Relaxed structures: I-42d CuInSe2(101) on P63/mmc Al5C3N(0001)

2 cells of CuInSe2(101) on 8 of Al5C3N(0001), with [010] along [1-100]; the film is strained by +2.4% and −0.5% in the plane and −0.7% along its normal. The learned potential PET-MAD placed the film on the substrate, for up to three pairs of terminations. DFT then relaxed up to 6 Å on each side of the interface, with the rest of the substrate held and the rest of the film rigid, and the same atoms of each slab alone.

The interface (80 Al, 48 C, 20 Cu, 20 In, 16 N and 40 Se atoms), relaxed in r2SCAN+rVV10:
224
Lattice="0 5.7543 0 -13.289 0 0 0 0 60.48" pbc="T T F"
N -11.626 2.874 7.345
N -8.303 2.874 7.345
N -4.981 2.874 7.345
N -1.659 2.874 7.345
N -13.287 5.751 7.345
N -9.965 5.751 7.345
N -6.642 5.751 7.345
N -3.32 5.751 7.345
Al -11.627 0.956 7.484
Al -8.304 0.956 7.484
Al -4.982 0.956 7.484
Al -1.66 0.956 7.484
Al -13.288 3.833 7.484
Al -9.965 3.833 7.484
Al -6.643 3.833 7.484
Al -3.321 3.833 7.484
Al -11.627 2.873 9.375
Al -8.304 2.873 9.375
Al -4.982 2.873 9.375
Al -1.66 2.873 9.375
Al -13.288 5.75 9.375
Al -9.965 5.75 9.375
Al -6.643 5.75 9.375
Al -3.321 5.75 9.375
C -11.626 0.955 9.695
C -8.303 0.955 9.695
C -4.981 0.955 9.695
C -1.659 0.955 9.695
C -13.287 3.832 9.695
C -9.965 3.832 9.695
C -6.642 3.832 9.695
C -3.32 3.832 9.695
Al -11.628 0.959 11.607
Al -8.305 0.959 11.607
Al -4.983 0.959 11.607
Al -1.661 0.959 11.607
Al -9.966 3.836 11.607
Al -6.644 3.836 11.607
Al -3.322 3.836 11.607
Al 0 3.836 11.607
C -9.967 0 12.597
C -6.645 0 12.597
C -3.322 0 12.597
C 0 0 12.597
C -11.628 2.877 12.597
C -8.306 2.877 12.597
C -4.983 2.877 12.597
C -1.661 2.877 12.597
Al -9.967 1.918 13.588
Al -6.645 1.918 13.588
Al -3.322 1.918 13.588
Al 0 1.918 13.588
Al -11.628 4.795 13.588
Al -8.306 4.795 13.588
Al -4.983 4.795 13.588
Al -1.661 4.795 13.588
C -9.967 1.918 15.504
C -6.645 1.918 15.504
C -3.322 1.918 15.504
C 0 1.918 15.504
C -11.628 4.795 15.504
C -8.306 4.795 15.504
C -4.983 4.795 15.504
C -1.661 4.795 15.504
Al -9.967 0 15.796
Al -6.645 0 15.796
Al -3.322 0 15.796
Al 0 0 15.796
Al -11.628 2.877 15.796
Al -8.306 2.877 15.796
Al -4.983 2.877 15.796
Al -1.661 2.877 15.796
N -9.967 0 17.786
N -6.645 0 17.786
N -3.322 0 17.786
N 0 0 17.786
Al -9.967 1.918 17.786
Al -6.645 1.918 17.786
Al -3.322 1.918 17.786
Al 0 1.918 17.786
N -11.628 2.877 17.786
N -8.306 2.877 17.786
N -4.983 2.877 17.786
N -1.661 2.877 17.786
Al -11.628 4.795 17.786
Al -8.306 4.795 17.786
Al -4.983 4.795 17.786
Al -1.661 4.795 17.786
Al -9.967 0 19.776
Al -6.645 0 19.776
Al -3.322 0 19.776
Al 0 0 19.776
Al -11.628 2.877 19.776
Al -8.306 2.877 19.776
Al -4.983 2.877 19.776
Al -1.661 2.877 19.776
C -9.967 1.918 20.068
C -6.645 1.918 20.068
C -3.322 1.918 20.068
C 0 1.918 20.068
C -11.628 4.795 20.068
C -8.306 4.795 20.068
C -4.983 4.795 20.068
C -1.661 4.795 20.068
Al -13.262 1.898 21.986
Al -9.963 1.913 21.987
Al -6.665 1.922 21.978
Al -3.318 1.94 21.985
Al -11.614 4.816 21.989
Al -8.315 4.798 21.98
Al -4.981 4.781 21.977
Al -1.683 4.795 21.985
C -6.648 0.003 22.939
C -13.273 0.019 22.986
C -11.625 2.86 22.984
C -8.313 2.874 22.96
C -4.974 2.894 22.974
C -1.681 2.884 22.985
C -3.314 5.744 22.984
C -9.968 5.754 22.993
Al -5.005 0.95 23.926
Al 0 3.838 23.933
Al -8.272 0.946 23.993
Al -11.593 0.961 24.033
Al -1.654 0.975 23.97
Al -9.979 3.813 23.985
Al -3.333 3.849 24.01
Al -6.674 3.863 23.954
C -4.988 0.965 25.82
C -0.027 3.855 25.829
C -8.27 0.945 25.919
C -1.654 0.98 25.912
C -9.982 3.797 25.913
C -6.685 3.843 25.861
C -11.607 0.948 25.997
C -3.347 3.856 25.989
Al -3.336 0.082 26.129
Al -5.078 2.84 26.079
Al -8.314 2.856 26.148
Al -0.027 5.734 26.148
Al -1.637 2.888 26.182
Al -9.886 5.697 26.169
Al -11.677 2.933 26.274
Al -6.609 5.748 26.303
Cu -3.738 3.92 27.94
Cu -11.249 0.898 27.998
Se -5.841 5.185 28.714
Se -12.638 2.641 28.804
Cu -7.825 4.44 29.717
Se -9.889 5.565 29.675
Cu -1.138 1.501 29.763
Se -3.191 2.602 29.815
In -5.306 1.154 30.52
In -11.831 4.093 30.698
Se -7.26 2.76 31.271
Se -0.584 5.626 31.324
In -9.248 1.188 31.862
In -2.621 4.096 31.913
Se -4.655 5.541 32.685
Se -11.257 2.607 32.752
Cu -13.196 1.232 33.195
Cu -6.542 4.098 33.17
Se -1.882 2.465 33.818
Se -8.527 5.342 33.818
Cu -3.872 1.222 34.459
Cu -10.517 4.099 34.459
Se -5.787 2.634 34.946
Se -12.432 5.511 34.946
In -7.854 1.222 35.75
In -1.209 4.099 35.75
Se -9.844 2.815 36.391
Se -3.2 5.692 36.391
In -11.834 1.222 37.031
In -5.189 4.1 37.031
Se -0.614 2.633 37.832
Se -7.258 5.511 37.832
Cu -2.533 1.225 38.324
Cu -9.177 4.102 38.324
Se -4.525 2.465 38.962
Se -11.169 5.342 38.962
Cu -6.515 1.222 39.603
Cu -13.159 4.099 39.603
Se -8.43 2.634 40.09
Se -1.786 5.511 40.09
In -10.496 1.222 40.894
In -3.852 4.099 40.894
Se -12.487 2.815 41.535
Se -5.843 5.692 41.535
In -1.187 1.222 42.175
In -7.832 4.1 42.175
Se -3.257 2.633 42.976
Se -9.901 5.511 42.976
Cu -5.176 1.225 43.468
Cu -11.82 4.102 43.468
Se -7.167 2.465 44.106
Se -0.523 5.342 44.106
Cu -9.158 1.222 44.747
Cu -2.513 4.099 44.747
Se -11.073 2.634 45.234
Se -4.428 5.511 45.234
In -13.139 1.222 46.037
In -6.495 4.099 46.037
Se -1.841 2.815 46.678
Se -8.485 5.692 46.678
In -3.83 1.222 47.319
In -10.475 4.1 47.319
Se -5.875 2.638 48.114
Se -12.519 5.515 48.114
Cu -7.809 1.246 48.622
Cu -1.164 4.124 48.622
Se -9.786 2.497 49.253
Se -3.142 5.374 49.253
Cu -11.682 1.094 49.966
Cu -5.037 3.972 49.966
Se -0.362 2.535 50.275
Se -7.006 5.413 50.275
In -2.506 1.253 51.233
In -9.15 4.13 51.233
In -6.561 1.674 51.788
In -13.205 4.551 51.788
Se -10.993 0.029 52.003
Se -4.349 2.907 52.003
Se -8.431 2.614 53.161
Se -1.786 5.491 53.161

The strained slab of I-42d CuInSe2(101) alone (20 Cu, 20 In and 40 Se atoms), relaxed in r2SCAN+rVV10:
80
Lattice="0 5.7543 0 -13.289 0 0 0 0 38.4" pbc="T T F"
Se -12.648 2.807 6.795
Se -6.004 5.684 6.796
Cu -11.224 1.214 7.514
Cu -4.58 4.091 7.515
Cu -0.657 1.501 8.168
Cu -7.305 4.379 8.169
Se -3.104 2.527 8.281
Se -9.749 5.405 8.282
In -5.266 1.125 8.957
In -11.911 4.001 8.957
Se -7.212 2.733 9.783
Se -0.567 5.61 9.783
In -9.283 1.202 10.345
In -2.638 4.079 10.345
Se -11.296 2.665 11.145
Se -4.651 5.542 11.145
Cu -13.183 1.247 11.645
Cu -6.538 4.124 11.645
Se -1.88 2.479 12.274
Se -8.525 5.356 12.274
Cu -3.87 1.236 12.915
Cu -10.515 4.113 12.915
Se -5.786 2.648 13.402
Se -12.43 5.525 13.402
In -7.852 1.236 14.205
In -1.207 4.113 14.205
Se -9.843 2.828 14.846
Se -3.198 5.706 14.846
In -11.832 1.236 15.486
In -5.187 4.113 15.486
Se -0.612 2.647 16.287
Se -7.256 5.524 16.287
Cu -2.531 1.238 16.779
Cu -9.176 4.116 16.779
Se -4.523 2.479 17.417
Se -11.167 5.356 17.417
Cu -6.513 1.236 18.058
Cu -13.158 4.113 18.058
Se -8.428 2.648 18.545
Se -1.784 5.525 18.545
In -10.495 1.236 19.349
In -3.85 4.113 19.349
Se -12.485 2.828 19.99
Se -5.841 5.706 19.99
In -1.185 1.236 20.63
In -7.83 4.113 20.63
Se -3.255 2.647 21.431
Se -9.899 5.524 21.431
Cu -5.174 1.238 21.923
Cu -11.818 4.116 21.923
Se -7.166 2.479 22.561
Se -0.521 5.356 22.561
Cu -9.156 1.236 23.202
Cu -2.511 4.113 23.202
Se -11.071 2.648 23.689
Se -4.427 5.525 23.689
In -13.137 1.236 24.492
In -6.493 4.113 24.492
Se -1.839 2.828 25.133
Se -8.484 5.706 25.133
In -3.828 1.236 25.773
In -10.473 4.113 25.773
Se -5.873 2.652 26.569
Se -12.518 5.529 26.569
Cu -7.807 1.26 27.077
Cu -1.162 4.137 27.077
Se -9.784 2.511 27.708
Se -3.14 5.388 27.708
Cu -11.68 1.108 28.421
Cu -5.035 3.985 28.421
Se -0.36 2.549 28.73
Se -7.004 5.426 28.73
In -2.504 1.267 29.688
In -9.149 4.144 29.688
In -6.559 1.687 30.243
In -13.203 4.565 30.243
Se -10.992 0.043 30.458
Se -4.347 2.92 30.458
Se -8.429 2.627 31.616
Se -1.785 5.504 31.616

The interface (80 Al, 48 C, 20 Cu, 20 In, 16 N and 40 Se atoms), relaxed in r2SCAN+rVV10:
224
Lattice="0 5.7543 0 -13.289 0 0 0 0 60.48" pbc="T T F"
Al -11.629 2.876 7.299
Al -8.306 2.876 7.299
Al -4.984 2.876 7.299
Al -1.662 2.876 7.299
Al -9.967 5.753 7.299
Al -6.645 5.753 7.299
Al -3.323 5.753 7.299
Al -0.001 5.753 7.299
C -9.967 1.917 7.542
C -6.645 1.917 7.542
C -3.323 1.917 7.542
C 0 1.917 7.542
C -11.628 4.794 7.542
C -8.306 4.794 7.542
C -4.984 4.794 7.542
C -1.662 4.794 7.542
Al -13.286 1.916 9.484
Al -9.963 1.916 9.484
Al -6.641 1.916 9.484
Al -3.319 1.916 9.484
Al -11.624 4.793 9.484
Al -8.302 4.793 9.484
Al -4.98 4.793 9.484
Al -1.658 4.793 9.484
C -11.627 2.875 10.49
C -8.305 2.875 10.49
C -4.983 2.875 10.49
C -1.66 2.875 10.49
C -9.966 5.753 10.49
C -6.644 5.753 10.49
C -3.321 5.753 10.49
C 0.001 5.753 10.49
Al -11.627 0.958 11.475
Al -8.305 0.958 11.475
Al -4.983 0.958 11.475
Al -1.661 0.958 11.475
Al -9.966 3.835 11.475
Al -6.644 3.835 11.475
Al -3.322 3.835 11.475
Al 0 3.835 11.475
C -11.628 0.959 13.389
C -8.306 0.959 13.389
C -4.983 0.959 13.389
C -1.661 0.959 13.389
C -9.967 3.836 13.389
C -6.645 3.836 13.389
C -3.322 3.836 13.389
C 0 3.836 13.389
Al -9.967 0 13.681
Al -6.645 0 13.681
Al -3.322 0 13.681
Al 0 0 13.681
Al -11.628 2.877 13.681
Al -8.306 2.877 13.681
Al -4.983 2.877 13.681
Al -1.661 2.877 13.681
N -9.967 0 15.671
N -6.645 0 15.671
N -3.322 0 15.671
N 0 0 15.671
Al -11.628 0.959 15.671
Al -8.306 0.959 15.671
Al -4.983 0.959 15.671
Al -1.661 0.959 15.671
N -11.628 2.877 15.671
N -8.306 2.877 15.671
N -4.983 2.877 15.671
N -1.661 2.877 15.671
Al -9.967 3.836 15.671
Al -6.645 3.836 15.671
Al -3.322 3.836 15.671
Al 0 3.836 15.671
Al -9.967 0 17.662
Al -6.645 0 17.662
Al -3.322 0 17.662
Al 0 0 17.662
Al -11.628 2.877 17.662
Al -8.306 2.877 17.662
Al -4.983 2.877 17.662
Al -1.661 2.877 17.662
C -11.628 0.959 17.953
C -8.306 0.959 17.953
C -4.983 0.959 17.953
C -1.661 0.959 17.953
C -9.967 3.836 17.953
C -6.645 3.836 17.953
C -3.322 3.836 17.953
C 0 3.836 17.953
Al -11.628 0.959 19.869
Al -8.306 0.959 19.869
Al -4.983 0.959 19.869
Al -1.661 0.959 19.869
Al -9.967 3.836 19.869
Al -6.645 3.836 19.869
Al -3.322 3.836 19.869
Al 0 3.836 19.869
C -9.967 0 20.861
C -6.645 0 20.861
C -3.322 0 20.861
C 0 0 20.861
C -11.628 2.877 20.861
C -8.306 2.877 20.861
C -4.983 2.877 20.861
C -1.661 2.877 20.861
Al -0.005 1.916 21.816
Al -9.977 1.928 21.855
Al -6.63 1.929 21.857
Al -3.302 1.912 21.88
Al -11.649 4.798 21.864
Al -8.309 4.806 21.851
Al -4.978 4.79 21.856
Al -1.66 4.784 21.875
C -13.284 1.916 23.684
C -9.967 1.932 23.777
C -6.627 1.942 23.777
C -3.3 1.904 23.808
C -11.643 4.807 23.784
C -8.323 4.819 23.774
C -4.992 4.785 23.769
C -1.666 4.777 23.789
Al -9.987 0.016 24.043
Al -6.634 0.007 24.074
Al -0.028 0.053 24.097
Al -1.601 2.848 24.119
Al -11.678 2.861 24.083
Al -8.3 2.897 24.059
Al -4.949 2.887 24.093
Al -3.336 5.724 24.107
Al -6.673 1.922 25.941
Al -9.967 1.98 25.93
Al -11.679 4.783 25.908
N -6.676 0.037 26.041
Al -3.26 1.875 25.982
Al -8.297 4.81 25.963
Al -1.661 4.772 25.97
N -11.619 2.899 26.06
N -8.304 2.905 26.097
N -1.623 2.86 26.139
Al -5.018 4.834 26.131
N -3.324 5.723 26.127
N -0.024 5.747 26.084
N -9.976 0.03 26.18
N -4.971 2.853 26.17
Al -13.252 1.913 26.343
Cu -10.579 0.172 28.078
Cu -4.473 2.748 28.139
Se -12.547 1.396 28.762
Se -5.92 4.503 28.797
Cu -1.14 0.516 29.823
Se -3.189 1.643 29.755
Cu -7.725 3.433 29.805
Se -9.8 4.509 29.82
In -11.883 3.075 30.584
In -5.192 0.205 30.713
Se -7.207 1.769 31.353
Se -0.572 4.621 31.363
In -9.226 0.216 31.942
In -2.594 3.068 31.913
Se -11.259 1.665 32.72
Se -4.596 4.5 32.787
Cu -13.151 0.246 33.233
Cu -6.525 3.111 33.236
Se -1.854 1.471 33.862
Se -8.499 4.349 33.862
Cu -3.845 0.228 34.503
Cu -10.489 3.106 34.503
Se -5.76 1.64 34.99
Se -12.404 4.518 34.99
In -7.826 0.229 35.793
In -1.181 3.106 35.793
Se -9.817 1.821 36.435
Se -3.172 4.698 36.435
In -11.806 0.229 37.075
In -5.162 3.106 37.075
Se -0.586 1.64 37.876
Se -7.231 4.517 37.876
Cu -2.506 0.231 38.368
Cu -9.15 3.108 38.368
Se -4.497 1.471 39.006
Se -11.142 4.349 39.006
Cu -6.487 0.228 39.647
Cu -13.132 3.106 39.647
Se -8.403 1.64 40.134
Se -1.758 4.518 40.134
In -10.469 0.229 40.937
In -3.824 3.106 40.937
Se -12.46 1.821 41.578
Se -5.815 4.698 41.578
In -1.16 0.229 42.218
In -7.804 3.106 42.218
Se -3.229 1.64 43.019
Se -9.874 4.517 43.019
Cu -5.148 0.231 43.511
Cu -11.793 3.108 43.511
Se -7.14 1.471 44.15
Se -0.495 4.349 44.15
Cu -9.13 0.228 44.791
Cu -2.486 3.106 44.791
Se -11.045 1.64 45.278
Se -4.401 4.518 45.278
In -13.112 0.229 46.081
In -6.467 3.106 46.081
Se -1.813 1.821 46.722
Se -8.458 4.698 46.722
In -3.803 0.229 47.362
In -10.447 3.106 47.362
Se -5.847 1.645 48.158
Se -12.492 4.522 48.158
Cu -7.781 0.253 48.665
Cu -1.137 3.13 48.665
Se -9.759 1.503 49.296
Se -3.114 4.38 49.296
Cu -11.654 0.101 50.01
Cu -5.01 2.978 50.01
Se -0.334 1.542 50.319
Se -6.979 4.419 50.319
In -2.478 0.26 51.276
In -9.123 3.137 51.276
In -6.533 0.68 51.832
In -13.178 3.557 51.832
Se -4.321 1.913 52.047
Se -10.966 4.79 52.047
Se -8.403 1.62 53.204
Se -1.759 4.497 53.204

The interface (80 Al, 48 C, 20 Cu, 20 In, 16 N and 40 Se atoms), relaxed in r2SCAN+rVV10:
224
Lattice="0 5.7543 0 -13.289 0 0 0 0 60.48" pbc="T T F"
N -11.626 2.874 7.359
N -8.303 2.874 7.359
N -4.981 2.874 7.359
N -1.659 2.874 7.359
N -13.287 5.751 7.359
N -9.965 5.751 7.359
N -6.642 5.751 7.359
N -3.32 5.751 7.359
Al -11.627 0.956 7.498
Al -8.304 0.956 7.498
Al -4.982 0.956 7.498
Al -1.66 0.956 7.498
Al -13.288 3.833 7.498
Al -9.965 3.833 7.498
Al -6.643 3.833 7.498
Al -3.321 3.833 7.498
Al -11.627 2.873 9.389
Al -8.304 2.873 9.389
Al -4.982 2.873 9.389
Al -1.66 2.873 9.389
Al -13.288 5.75 9.389
Al -9.965 5.75 9.389
Al -6.643 5.75 9.389
Al -3.321 5.75 9.389
C -11.626 0.955 9.709
C -8.303 0.955 9.709
C -4.981 0.955 9.709
C -1.659 0.955 9.709
C -13.287 3.832 9.709
C -9.965 3.832 9.709
C -6.642 3.832 9.709
C -3.32 3.832 9.709
Al -11.628 0.959 11.621
Al -8.305 0.959 11.621
Al -4.983 0.959 11.621
Al -1.661 0.959 11.621
Al -9.966 3.836 11.621
Al -6.644 3.836 11.621
Al -3.322 3.836 11.621
Al 0 3.836 11.621
C -9.967 0 12.611
C -6.645 0 12.611
C -3.322 0 12.611
C 0 0 12.611
C -11.628 2.877 12.611
C -8.306 2.877 12.611
C -4.983 2.877 12.611
C -1.661 2.877 12.611
Al -9.967 1.918 13.602
Al -6.645 1.918 13.602
Al -3.322 1.918 13.602
Al 0 1.918 13.602
Al -11.628 4.795 13.602
Al -8.306 4.795 13.602
Al -4.983 4.795 13.602
Al -1.661 4.795 13.602
C -9.967 1.918 15.518
C -6.645 1.918 15.518
C -3.322 1.918 15.518
C 0 1.918 15.518
C -11.628 4.795 15.518
C -8.306 4.795 15.518
C -4.983 4.795 15.518
C -1.661 4.795 15.518
Al -9.967 0 15.81
Al -6.645 0 15.81
Al -3.322 0 15.81
Al 0 0 15.81
Al -11.628 2.877 15.81
Al -8.306 2.877 15.81
Al -4.983 2.877 15.81
Al -1.661 2.877 15.81
N -9.967 0 17.8
N -6.645 0 17.8
N -3.322 0 17.8
N 0 0 17.8
Al -9.967 1.918 17.8
Al -6.645 1.918 17.8
Al -3.322 1.918 17.8
Al 0 1.918 17.8
N -11.628 2.877 17.8
N -8.306 2.877 17.8
N -4.983 2.877 17.8
N -1.661 2.877 17.8
Al -11.628 4.795 17.8
Al -8.306 4.795 17.8
Al -4.983 4.795 17.8
Al -1.661 4.795 17.8
Al -9.967 0 19.791
Al -6.645 0 19.791
Al -3.322 0 19.791
Al 0 0 19.791
Al -11.628 2.877 19.791
Al -8.306 2.877 19.791
Al -4.983 2.877 19.791
Al -1.661 2.877 19.791
C -9.967 1.918 20.082
C -6.645 1.918 20.082
C -3.322 1.918 20.082
C 0 1.918 20.082
C -11.628 4.795 20.082
C -8.306 4.795 20.082
C -4.983 4.795 20.082
C -1.661 4.795 20.082
Al -9.961 1.91 22
Al -6.649 1.903 21.997
Al -3.303 1.929 21.995
Al -0.015 1.923 21.996
Al -11.662 4.786 21.995
Al -8.305 4.825 22.005
Al -4.946 4.786 21.996
Al -1.676 4.796 21.998
C -9.94 0.015 23.02
C -6.669 0.015 23.012
C 0 0.003 22.974
C -8.309 2.844 23.027
C -11.631 2.885 22.965
C -4.98 2.881 22.963
C -1.668 2.878 22.986
C -3.317 5.751 22.973
Al -1.654 0.945 24.014
Al -11.656 0.971 23.978
Al -8.299 0.956 24.036
Al -4.942 0.978 23.968
Al -9.997 3.843 23.958
Al -6.611 3.821 23.951
Al -3.34 3.829 24.031
Al -0.022 3.848 23.992
C -11.628 0.987 25.888
C -4.959 0.954 25.867
C -1.658 0.951 25.94
C -6.645 3.832 25.852
C -0.017 3.837 25.905
C -9.993 3.856 25.875
C -3.341 3.825 25.963
Al -8.321 2.981 26.111
Al -6.553 5.709 26.108
C -8.291 0.969 26.2
Al -11.649 2.89 26.163
Al -1.671 2.868 26.155
Al -10.035 5.744 26.177
Al -3.316 5.746 26.22
Al -13.285 0.007 26.296
Al -5.004 2.856 26.325
In -7.998 1.25 28.604
Se -5.594 2.286 28.734
Se -12.549 5.273 28.699
Se -9.917 2.845 29.466
Se -3.45 5.723 29.534
In -1.31 4.449 29.918
In -11.784 1.319 30.364
In -5.421 4.192 30.411
Se -7.545 5.586 30.911
Se -0.723 2.414 31.308
Cu -2.797 1.107 31.545
Cu -9.289 3.998 31.49
Se -4.659 2.492 32.279
Se -11.225 5.322 32.257
Cu -6.649 1.147 32.785
Cu -13.235 4.117 32.86
Se -8.517 2.632 33.34
Se -1.887 5.5 33.363
In -10.569 1.215 34.161
In -3.924 4.093 34.161
Se -12.56 2.808 34.802
Se -5.915 5.685 34.802
In -1.26 1.216 35.442
In -7.904 4.093 35.442
Se -3.329 2.626 36.243
Se -9.974 5.504 36.243
Cu -5.248 1.218 36.735
Cu -11.893 4.095 36.735
Se -7.24 2.458 37.373
Se -0.596 5.335 37.373
Cu -9.23 1.215 38.014
Cu -2.586 4.092 38.014
Se -11.146 2.627 38.501
Se -4.501 5.504 38.501
In -13.212 1.215 39.305
In -6.567 4.093 39.305
Se -1.914 2.808 39.946
Se -8.558 5.685 39.946
In -3.903 1.216 40.586
In -10.547 4.093 40.586
Se -5.972 2.626 41.387
Se -12.616 5.504 41.387
Cu -7.891 1.218 41.879
Cu -1.247 4.095 41.879
Se -9.883 2.458 42.517
Se -3.238 5.335 42.517
Cu -11.873 1.215 43.158
Cu -5.229 4.092 43.158
Se -0.499 2.627 43.645
Se -7.144 5.504 43.645
In -2.566 1.215 44.448
In -9.21 4.093 44.448
Se -4.556 2.808 45.089
Se -11.201 5.685 45.089
In -6.545 1.216 45.73
In -13.19 4.093 45.73
Se -8.615 2.626 46.53
Se -1.97 5.504 46.53
Cu -10.534 1.218 47.022
Cu -3.889 4.095 47.022
Se -12.526 2.458 47.661
Se -5.881 5.335 47.661
Cu -1.227 1.215 48.302
Cu -7.871 4.092 48.302
Se -3.107 2.643 48.789
Se -9.751 5.52 48.789
In -5.109 1.173 49.592
In -11.754 4.051 49.592
Se -7.168 2.714 50.15
Se -0.524 5.591 50.15
In -9.117 1.108 50.976
In -2.472 3.985 50.976
Se -11.284 2.5 51.641
Se -4.639 5.377 51.641
Cu -0.488 1.469 51.786
Cu -7.133 4.346 51.786
Cu -3.172 1.203 52.387
Cu -9.817 4.08 52.387
Se -1.765 2.801 53.15
Se -8.41 5.678 53.15

The strained slab of I-42d CuInSe2(101) alone (20 Cu, 20 In and 40 Se atoms), relaxed in r2SCAN+rVV10:
80
Lattice="0 5.7543 0 -13.289 0 0 0 0 38.4" pbc="T T F"
Se -5.969 2.6 6.785
Se -12.613 5.478 6.784
Se -3.404 0.021 7.94
Se -10.048 2.897 7.941
In -7.84 1.661 8.158
In -1.195 4.54 8.159
In -11.893 1.245 8.708
In -5.248 4.122 8.709
Se -0.744 2.527 9.672
Se -7.389 5.404 9.672
Cu -2.719 1.085 9.979
Cu -9.364 3.962 9.981
Se -4.609 2.491 10.692
Se -11.254 5.368 10.692
Cu -6.591 1.246 11.322
Cu -13.236 4.123 11.323
Se -8.524 2.633 11.833
Se -1.879 5.51 11.833
In -10.57 1.22 12.627
In -3.925 4.097 12.627
Se -12.561 2.812 13.268
Se -5.916 5.689 13.268
In -1.261 1.22 13.908
In -7.905 4.097 13.908
Se -3.33 2.631 14.709
Se -9.975 5.508 14.709
Cu -5.249 1.222 15.201
Cu -11.894 4.099 15.201
Se -7.241 2.463 15.84
Se -0.596 5.34 15.84
Cu -9.231 1.22 16.481
Cu -2.587 4.097 16.481
Se -11.146 2.631 16.968
Se -4.502 5.509 16.968
In -13.213 1.22 17.771
In -6.568 4.097 17.771
Se -1.914 2.812 18.412
Se -8.559 5.689 18.412
In -3.903 1.22 19.052
In -10.548 4.097 19.052
Se -5.973 2.631 19.853
Se -12.617 5.508 19.853
Cu -7.892 1.222 20.345
Cu -1.247 4.099 20.345
Se -9.884 2.463 20.983
Se -3.239 5.34 20.983
Cu -11.874 1.22 21.624
Cu -5.229 4.097 21.624
Se -0.5 2.631 22.111
Se -7.145 5.509 22.111
In -2.566 1.22 22.915
In -9.211 4.097 22.915
Se -4.557 2.812 23.556
Se -11.202 5.689 23.556
In -6.546 1.22 24.196
In -13.191 4.097 24.196
Se -8.616 2.631 24.997
Se -1.971 5.508 24.997
Cu -10.535 1.222 25.489
Cu -3.89 4.099 25.489
Se -12.526 2.463 26.127
Se -5.882 5.34 26.127
Cu -1.228 1.22 26.768
Cu -7.872 4.097 26.768
Se -3.107 2.648 27.256
Se -9.752 5.525 27.256
In -5.11 1.178 28.059
In -11.754 4.055 28.059
Se -7.169 2.719 28.616
Se -0.525 5.596 28.616
In -9.118 1.113 29.442
In -2.473 3.99 29.442
Se -11.285 2.505 30.108
Se -4.64 5.382 30.108
Cu -0.489 1.473 30.252
Cu -7.134 4.35 30.252
Cu -3.173 1.208 30.853
Cu -9.818 4.085 30.853
Se -1.766 2.805 31.616
Se -8.411 5.683 31.616
